Relaxed structures from a DFT study of these cases:
- C in place of one W atom 1.2 Å below the Si-terminated tetragonal WSi2(112) surface
- C in place of one W atom 3.1 Å below the Si-terminated tetragonal WSi2(112) surface
- C in place of one W atom 5.1 Å below the Si-terminated tetragonal WSi2(112) surface

They can include metastable forms, forms that only their symmetry keeps from distorting, and reference structures, such as a clean host or a free molecule. Many lattices were held, and may come from another functional. Learned potentials proposed many of the starting structures, and made any amorphous part.

A slab (1 C, 48 Si and 19 W atoms), relaxed in rev-vdW-DF2 with the first 20 atoms held:
68
Lattice="9.1245 0 0 -4.5622 9.0855 0 0 0 24" pbc="T T F"
Si 2.281 3.577 5.5
Si 6.843 3.577 5.5
Si -2.281 8.12 5.5
Si 2.281 8.12 5.5
Si 0 2.423 6.17
Si 4.562 2.423 6.17
Si 0 6.966 6.17
Si 4.562 6.966 6.17
W 2.281 1.302 6.821
W 6.843 1.302 6.821
W -2.281 5.844 6.821
W 2.281 5.844 6.821
Si 0 0.18 7.473
Si 4.562 0.18 7.473
Si 0 4.723 7.473
Si 4.562 4.723 7.473
Si 2.281 3.569 8.143
Si 6.843 3.569 8.143
Si -2.281 8.111 8.143
Si 2.281 8.111 8.143
W -0.005 2.434 8.811
W 4.568 2.434 8.814
W 0.004 6.985 8.804
W 4.558 6.983 8.814
Si 2.28 1.298 9.41
Si 6.842 1.297 9.424
Si -2.283 5.85 9.416
Si 2.282 5.849 9.429
Si -0.002 0.15 10.11
Si 4.57 0.15 10.117
Si 0.001 4.703 10.096
Si 4.556 4.705 10.119
W 2.283 3.561 10.748
W 6.842 3.579 10.761
W -2.279 8.121 10.759
W 2.279 8.096 10.816
Si 4.559 2.436 11.447
Si 0.002 2.451 11.435
Si -0.001 6.979 11.449
Si 4.546 6.989 11.486
Si 2.292 1.297 12.096
Si 6.867 1.314 12.099
Si 2.251 5.797 12.075
Si -2.312 5.855 12.095
W 0.027 0.182 12.733
W -0.022 4.719 12.702
W 4.533 4.691 12.729
W 4.605 0.135 12.753
Si -2.217 8.113 13.347
Si 2.209 3.548 13.361
Si 6.805 3.592 13.364
Si 2.317 8.149 13.475
Si 4.544 2.402 14.139
Si -0.014 2.469 14.14
Si -0.055 6.906 14.204
Si 4.645 7.086 14.168
W 6.838 1.36 14.639
W 2.29 1.286 14.663
W -2.273 5.824 14.652
Si 3.238 5.134 14.894
C 2.833 6.941 14.905
Si 0.032 4.706 15.33
Si 4.678 0.125 15.388
Si -0.031 0.328 15.401
Si 6.802 3.586 15.819
Si -2.544 8.043 15.814
Si 2.07 3.445 15.997
Si 2.455 8.183 16.338

A slab (1 C, 48 Si and 19 W atoms), relaxed in rev-vdW-DF2 with the first 20 atoms held:
68
Lattice="9.1245 0 0 -4.5622 9.0855 0 0 0 24" pbc="T T F"
Si 2.281 3.577 5.5
Si 6.843 3.577 5.5
Si -2.281 8.12 5.5
Si 2.281 8.12 5.5
Si 0 2.423 6.17
Si 4.562 2.423 6.17
Si 0 6.966 6.17
Si 4.562 6.966 6.17
W 2.281 1.302 6.821
W 6.843 1.302 6.821
W -2.281 5.844 6.821
W 2.281 5.844 6.821
Si 0 0.18 7.473
Si 4.562 0.18 7.473
Si 0 4.723 7.473
Si 4.562 4.723 7.473
Si 2.281 3.569 8.143
Si 6.843 3.569 8.143
Si -2.281 8.111 8.143
Si 2.281 8.111 8.143
W -0.005 2.44 8.818
W 4.567 2.439 8.825
W -0.001 6.979 8.811
W 4.561 6.981 8.814
Si 2.279 1.304 9.422
Si 6.844 1.303 9.417
Si -2.285 5.842 9.418
Si 2.28 5.839 9.436
Si 0 0.156 10.108
Si 4.552 0.157 10.107
Si 0.009 4.694 10.144
Si 4.555 4.699 10.114
W 2.275 3.555 10.775
W 6.852 3.574 10.795
W -2.293 8.116 10.774
W 2.284 8.103 10.756
Si -0.005 6.966 11.386
Si 4.566 6.978 11.439
Si 0.01 2.435 11.45
Si 4.563 2.444 11.458
Si 2.274 1.294 12.127
Si 6.822 1.309 12.101
Si -2.279 5.849 12.113
Si 2.281 5.827 12.164
W 4.551 0.136 12.729
W 4.57 4.712 12.727
W -0.017 0.173 12.768
W 0.006 4.704 12.79
Si 2.255 8.156 13.238
Si 2.384 3.595 13.328
Si 6.856 3.562 13.394
Si -2.287 8.095 13.381
Si -0.022 6.961 13.977
Si -0.104 2.388 14.15
Si 4.505 2.439 14.224
Si 4.506 6.924 14.172
W 2.3 1.211 14.676
W 6.794 1.23 14.664
W -2.358 5.798 14.68
Si -0.099 0.197 15.403
Si 4.26 4.791 15.403
Si 4.628 0.063 15.473
Si 1.45 3.689 15.478
Si 2.471 7.697 15.495
Si 6.323 3.428 15.8
C 0.674 7.224 15.822
Si -2.532 8.021 15.829
Si -0.151 5.511 15.882

A slab (1 C, 48 Si and 19 W atoms), relaxed in rev-vdW-DF2 with the first 20 atoms held:
68
Lattice="9.1245 0 0 -4.5622 9.0855 0 0 0 24" pbc="T T F"
Si 2.281 3.577 5.5
Si 6.843 3.577 5.5
Si -2.281 8.12 5.5
Si 2.281 8.12 5.5
Si 0 2.423 6.17
Si 4.562 2.423 6.17
Si 0 6.966 6.17
Si 4.562 6.966 6.17
W 2.281 1.302 6.821
W 6.843 1.302 6.821
W -2.281 5.844 6.821
W 2.281 5.844 6.821
Si 0 0.18 7.473
Si 4.562 0.18 7.473
Si 0 4.723 7.473
Si 4.562 4.723 7.473
Si 2.281 3.569 8.143
Si 6.843 3.569 8.143
Si -2.281 8.111 8.143
Si 2.281 8.111 8.143
W -0.002 2.441 8.818
W 4.564 2.439 8.818
W 0.004 6.982 8.823
W 4.561 6.987 8.826
Si 2.278 1.297 9.409
Si 6.845 1.304 9.417
Si -2.282 5.843 9.421
Si 2.28 5.849 9.405
Si 4.57 0.149 10.116
Si 0.001 0.165 10.111
Si -0.01 4.697 10.12
Si 4.559 4.704 10.105
W 2.275 3.566 10.757
W 6.838 3.583 10.777
W -2.268 8.106 10.767
W 2.276 8.115 10.789
Si 4.553 2.438 11.428
Si -0.008 2.466 11.48
Si -0.002 6.978 11.489
Si 4.572 6.998 11.485
Si 2.271 5.823 11.995
Si 2.292 1.275 12.074
Si 6.849 1.31 12.096
Si -2.311 5.832 12.111
W 0.013 0.174 12.715
W 4.504 4.669 12.738
W 4.568 0.148 12.779
W -0.001 4.719 12.796
Si 2.254 3.445 13.316
Si -2.307 8.098 13.342
Si 6.834 3.528 13.39
Si 2.352 8.185 13.396
Si 4.558 2.436 14.072
Si 0.049 2.464 14.286
Si -0.144 7.056 14.279
Si 2.826 5.926 14.433
Si 4.733 7.291 14.466
W 2.321 1.242 14.663
W 6.839 1.312 14.65
W -2.365 5.765 14.659
C 1.037 5.721 14.757
Si 4.57 4.688 15.431
Si 4.672 0.181 15.47
Si -0.051 0.34 15.495
Si -0.173 4.552 15.463
Si 6.787 3.437 15.943
Si -2.034 7.991 15.895
Si 3.573 2.599 16.379

A slab (1 C, 48 Si and 19 W atoms), relaxed in rev-vdW-DF2 with the first 20 atoms held:
68
Lattice="9.1245 0 0 -4.5622 9.0855 0 0 0 24" pbc="T T F"
Si 2.281 3.577 5.5
Si 6.843 3.577 5.5
Si -2.281 8.12 5.5
Si 2.281 8.12 5.5
Si 0 2.423 6.17
Si 4.562 2.423 6.17
Si 0 6.966 6.17
Si 4.562 6.966 6.17
W 2.281 1.302 6.821
W 6.843 1.302 6.821
W -2.281 5.844 6.821
W 2.281 5.844 6.821
Si 0 0.18 7.473
Si 4.562 0.18 7.473
Si 0 4.723 7.473
Si 4.562 4.723 7.473
Si 2.281 3.569 8.143
Si 6.843 3.569 8.143
Si -2.281 8.111 8.143
Si 2.281 8.111 8.143
W -0.001 2.43 8.797
W 4.561 2.447 8.846
W 4.561 6.992 8.824
W 0 6.969 8.875
Si 2.274 1.292 9.416
Si 6.854 1.306 9.417
Si -2.287 5.844 9.41
Si 2.282 5.841 9.4
Si 0 0.186 10.125
Si 4.574 0.173 10.123
Si -0.011 4.658 10.12
Si 4.556 4.716 10.111
W 2.272 3.551 10.754
W 6.845 3.583 10.777
W -2.271 8.087 10.793
W 2.298 8.121 10.766
Si 0.001 2.53 11.465
Si 4.556 2.452 11.483
Si 4.584 7.009 11.452
Si 0.027 7.062 11.525
Si 2.296 5.821 11.978
Si 2.281 1.279 12.09
Si 6.828 1.316 12.1
Si -2.322 5.808 12.102
W -0.012 0.22 12.737
W 4.518 4.745 12.723
W 4.551 0.196 12.756
C 0.615 5.777 12.892
Si 2.445 3.472 13.31
Si 6.705 3.551 13.33
Si 2.302 8.159 13.348
Si -2.28 8.106 13.385
Si -0.191 4.687 14.136
Si 4.522 7.022 14.192
Si -0.062 2.302 14.267
Si -0.052 7.133 14.321
Si 4.524 2.541 14.408
W -2.377 5.817 14.641
W 2.252 5.86 14.563
W 2.257 1.275 14.655
W 6.799 1.307 14.669
Si 9.046 0.119 15.394
Si 4.504 0.281 15.405
Si 4.474 4.768 15.383
Si 1.649 3.611 15.643
Si 2.018 7.996 15.847
Si 6.774 3.558 15.864
Si -2.443 8.053 15.924

A slab (1 C, 48 Si and 19 W atoms), relaxed in rev-vdW-DF2 with the first 20 atoms held:
68
Lattice="9.1245 0 0 -4.5622 9.0855 0 0 0 24" pbc="T T F"
Si 2.281 3.577 5.5
Si 6.843 3.577 5.5
Si -2.281 8.12 5.5
Si 2.281 8.12 5.5
Si 0 2.423 6.17
Si 4.562 2.423 6.17
Si 0 6.966 6.17
Si 4.562 6.966 6.17
W 2.281 1.302 6.821
W 6.843 1.302 6.821
W -2.281 5.844 6.821
W 2.281 5.844 6.821
Si 0 0.18 7.473
Si 4.562 0.18 7.473
Si 0 4.723 7.473
Si 4.562 4.723 7.473
Si 2.281 3.569 8.143
Si 6.843 3.569 8.143
Si -2.281 8.111 8.143
Si 2.281 8.111 8.143
W 0 2.427 8.788
W 4.562 2.442 8.835
W 0 6.981 8.811
W 4.561 6.985 8.797
Si 2.28 1.296 9.425
Si 6.843 1.296 9.424
Si -2.279 5.841 9.415
Si 2.278 5.841 9.416
Si -0.001 0.146 10.108
Si 4.563 0.148 10.122
Si 4.563 4.713 10.123
Si 0.001 4.709 10.215
W 2.273 3.565 10.762
W 6.852 3.565 10.76
W -2.276 8.109 10.765
W 2.274 8.109 10.766
Si 0 2.41 11.341
Si 4.561 6.98 11.436
Si 4.562 2.482 11.483
Si -0.002 6.96 11.462
Si 2.287 1.334 12.14
Si 6.837 1.334 12.14
Si -2.301 5.823 12.109
Si 2.302 5.823 12.112
W -0.002 0.167 12.743
W 4.562 0.156 12.717
W 4.56 4.757 12.731
Si -1.798 3.725 13.242
Si 1.796 3.727 13.244
Si -2.297 8.083 13.339
Si 2.293 8.083 13.342
C -0.001 3.709 13.759
Si 4.562 2.428 14.102
Si 4.562 6.994 14.105
Si -0.002 7.106 14.202
Si 0 2.057 14.493
W 2.321 1.186 14.692
W 6.802 1.187 14.695
W -2.333 5.841 14.669
W 2.333 5.842 14.674
Si -0.001 4.939 15.166
Si 4.558 0.142 15.357
Si 4.562 4.871 15.388
Si 4.554 9.032 15.454
Si 2.617 3.447 15.565
Si 6.506 3.45 15.567
Si -2.244 8.015 15.914
Si 2.206 8.015 15.919

A slab (1 C, 48 Si and 19 W atoms), relaxed in rev-vdW-DF2 with the first 20 atoms held:
68
Lattice="9.1245 0 0 -4.5622 9.0855 0 0 0 24" pbc="T T F"
Si 2.281 3.577 5.5
Si 6.843 3.577 5.5
Si -2.281 8.12 5.5
Si 2.281 8.12 5.5
Si 0 2.423 6.17
Si 4.562 2.423 6.17
Si 0 6.966 6.17
Si 4.562 6.966 6.17
W 2.281 1.302 6.821
W 6.843 1.302 6.821
W -2.281 5.844 6.821
W 2.281 5.844 6.821
Si 0 0.18 7.473
Si 4.562 0.18 7.473
Si 0 4.723 7.473
Si 4.562 4.723 7.473
Si 2.281 3.569 8.143
Si 6.843 3.569 8.143
Si -2.281 8.111 8.143
Si 2.281 8.111 8.143
W 0.008 2.44 8.826
W -0.001 6.972 8.808
W 4.566 6.977 8.819
W 4.547 2.447 8.861
Si 2.28 1.306 9.443
Si 6.854 1.289 9.417
Si -2.285 5.829 9.403
Si 2.294 5.845 9.398
Si 0.024 0.157 10.121
Si 4.588 0.154 10.105
Si -0.087 4.694 10.136
Si 4.561 4.702 10.126
W 6.82 3.531 10.77
W 2.22 3.583 10.845
W -2.254 8.066 10.773
W 2.341 8.111 10.758
Si -0.027 2.395 11.444
Si 0.076 7.014 11.391
Si 4.605 6.976 11.44
Si 4.548 2.413 11.502
C 0.596 5.167 11.893
Si 2.307 1.251 12.129
Si 6.831 1.252 12.111
Si -2.304 5.781 12.081
Si 2.362 5.896 12.153
W 4.593 0.048 12.731
W 0.018 0.165 12.746
W 4.571 4.712 12.715
Si 6.682 3.481 13.322
Si 2.583 3.428 13.41
Si -2.217 8.049 13.373
Si 2.288 8.061 13.387
Si 0.081 4.769 13.683
Si 0.042 2.305 14.189
Si 4.61 6.98 14.211
Si 0.048 7.076 14.547
Si 4.624 2.551 14.648
W -2.248 5.772 14.591
W 2.325 1.222 14.693
W 6.879 1.242 14.669
W 2.377 5.798 14.691
Si 0.052 0.106 15.374
Si 4.602 0.222 15.368
Si 4.623 4.776 15.44
Si -1.621 3.534 15.685
Si 1.664 3.546 15.702
Si -2.283 7.964 15.914
Si 2.39 8.004 15.916

A slab (1 C, 48 Si and 19 W atoms), relaxed in rev-vdW-DF2 with the first 20 atoms held:
68
Lattice="9.1245 0 0 -4.5622 9.0855 0 0 0 24" pbc="T T F"
Si 2.281 3.577 5.5
Si 6.843 3.577 5.5
Si -2.281 8.12 5.5
Si 2.281 8.12 5.5
Si 0 2.423 6.17
Si 4.562 2.423 6.17
Si 0 6.966 6.17
Si 4.562 6.966 6.17
W 2.281 1.302 6.821
W 6.843 1.302 6.821
W -2.281 5.844 6.821
W 2.281 5.844 6.821
Si 0 0.18 7.473
Si 4.562 0.18 7.473
Si 0 4.723 7.473
Si 4.562 4.723 7.473
Si 2.281 3.569 8.143
Si 6.843 3.569 8.143
Si -2.281 8.111 8.143
Si 2.281 8.111 8.143
W -0.023 2.403 8.842
W 4.552 2.442 8.815
W 0 6.96 8.789
W 4.554 6.998 8.816
Si 2.276 1.307 9.413
Si -2.28 5.855 9.422
Si 2.278 5.911 9.412
Si 6.811 1.382 9.458
Si 4.574 0.123 10.036
Si 0.052 0.122 10.121
Si 0.016 4.705 10.106
Si 4.566 4.722 10.103
W -2.238 8.121 10.746
W 2.294 3.605 10.751
W 6.854 3.624 10.77
C 6.304 0.104 10.884
Si -0.014 6.96 11.446
Si 4.614 7.009 11.428
Si 0.025 2.445 11.462
Si 4.562 2.493 11.46
Si 2.312 1.293 12.055
Si 6.92 1.469 12.145
Si -2.257 5.864 12.103
Si 2.292 5.766 12.173
Si 2.374 8.095 12.235
W 0.076 0.175 12.722
W 4.606 0.186 12.677
W 0.02 4.713 12.724
W 4.59 4.733 12.719
Si 2.315 3.511 13.345
Si -2.205 8.089 13.329
Si 6.854 3.619 13.381
Si 0.033 2.48 14.248
Si 0.042 6.974 14.244
Si 4.524 6.998 14.231
Si 4.603 2.503 14.287
W 2.335 1.256 14.616
W 6.881 1.329 14.63
W 2.319 5.681 14.694
W -2.251 5.83 14.666
Si 4.594 0.22 15.329
Si 2.121 8.013 15.258
Si -0.062 0.23 15.352
Si 0.009 4.709 15.372
Si 4.611 4.711 15.369
Si -2.59 8.037 15.802
Si 2.258 3.449 15.864
Si 6.886 3.487 15.899

A slab (1 C, 48 Si and 19 W atoms), relaxed in rev-vdW-DF2 with the first 20 atoms held:
68
Lattice="9.1245 0 0 -4.5622 9.0855 0 0 0 24" pbc="T T F"
Si 2.281 3.577 5.5
Si 6.843 3.577 5.5
Si -2.281 8.12 5.5
Si 2.281 8.12 5.5
Si 0 2.423 6.17
Si 4.562 2.423 6.17
Si 0 6.966 6.17
Si 4.562 6.966 6.17
W 2.281 1.302 6.821
W 6.843 1.302 6.821
W -2.281 5.844 6.821
W 2.281 5.844 6.821
Si 0 0.18 7.473
Si 4.562 0.18 7.473
Si 0 4.723 7.473
Si 4.562 4.723 7.473
Si 2.281 3.569 8.143
Si 6.843 3.569 8.143
Si -2.281 8.111 8.143
Si 2.281 8.111 8.143
W -0.027 2.42 8.807
W 4.548 2.432 8.811
W 0.026 6.987 8.849
W 4.58 6.976 8.781
Si 2.254 1.273 9.413
Si 6.817 1.286 9.413
Si -2.295 5.847 9.436
Si 2.34 5.804 9.389
Si 8.974 0.102 10.116
Si -0.059 4.649 10.107
Si 4.532 4.703 10.085
Si 4.602 0.175 10.157
C 1.529 7 10.618
W 2.233 3.547 10.72
W 6.787 3.555 10.747
W -2.286 8.106 10.755
Si 4.539 7.043 11.414
Si -0.054 2.43 11.454
Si 4.502 2.463 11.462
Si -0.106 7.013 11.581
Si 2.156 5.789 12.022
Si 2.211 1.288 12.063
Si 6.771 1.25 12.064
Si -2.367 5.83 12.092
W -0.075 0.159 12.704
W -0.109 4.684 12.729
W 4.456 4.752 12.682
W 4.48 0.207 12.762
Si 2.184 3.544 13.326
Si 6.757 3.54 13.32
Si -2.353 8.094 13.344
Si 2.206 8.156 13.261
Si -0.094 2.477 14.235
Si 4.469 2.483 14.23
Si 4.488 7.027 14.25
Si -0.097 7.029 14.295
W 2.195 5.849 14.545
W 2.197 1.269 14.627
W 6.761 1.306 14.663
W -2.367 5.808 14.659
Si 9.029 0.188 15.338
Si 4.422 4.739 15.317
Si 4.474 0.193 15.379
Si -0.081 4.731 15.353
Si 6.61 3.499 15.83
Si 2.17 8.033 15.777
Si 2.091 3.513 15.854
Si -2.422 8.042 15.876

A slab (1 C, 48 Si and 19 W atoms), relaxed in rev-vdW-DF2 with the first 20 atoms held:
68
Lattice="9.1245 0 0 -4.5622 9.0855 0 0 0 24" pbc="T T F"
Si 2.281 3.577 5.5
Si 6.843 3.577 5.5
Si -2.281 8.12 5.5
Si 2.281 8.12 5.5
Si 0 2.423 6.17
Si 4.562 2.423 6.17
Si 0 6.966 6.17
Si 4.562 6.966 6.17
W 2.281 1.302 6.821
W 6.843 1.302 6.821
W -2.281 5.844 6.821
W 2.281 5.844 6.821
Si 0 0.18 7.473
Si 4.562 0.18 7.473
Si 0 4.723 7.473
Si 4.562 4.723 7.473
Si 2.281 3.569 8.143
Si 6.843 3.569 8.143
Si -2.281 8.111 8.143
Si 2.281 8.111 8.143
W 0.014 2.429 8.829
W 4.585 2.423 8.824
W -0.022 6.979 8.798
W 4.537 6.991 8.879
Si 2.301 1.3 9.406
Si 6.868 1.34 9.401
Si -2.271 5.846 9.446
Si 2.217 5.793 9.401
Si 4.521 0.137 10.073
Si 0.114 0.2 10.119
Si 0.033 4.706 10.107
Si 4.618 4.665 10.124
W 2.33 3.538 10.749
C 2.925 7.012 10.704
W 6.89 3.569 10.776
W -2.26 8.107 10.776
Si 2.205 8.63 11.148
Si 4.61 2.434 11.483
Si 0.068 2.465 11.487
Si -0.039 6.989 11.462
Si 4.648 6.993 11.616
Si 2.346 1.282 12.104
Si 2.406 5.724 12.101
Si -2.211 5.833 12.128
Si 6.938 1.524 12.316
W 4.689 0.14 12.68
W 0.037 0.2 12.738
W 0.084 4.73 12.688
W 4.68 4.67 12.743
Si 2.373 3.53 13.373
Si -2.207 8.095 13.37
Si 6.94 3.642 13.454
Si 2.353 8.158 13.814
Si 0.103 2.487 14.319
Si 4.627 2.497 14.334
Si 4.617 7.049 14.382
Si 0.101 7.063 14.425
W 2.371 1.268 14.638
W 2.37 5.761 14.563
W 6.927 1.39 14.747
W -2.201 5.848 14.706
Si 0.107 4.744 15.325
Si -0.019 0.202 15.438
Si 4.723 0.208 15.411
Si 4.609 4.739 15.366
Si 2.328 3.524 15.912
Si -2.305 8.111 15.867
Si 6.87 3.585 15.977
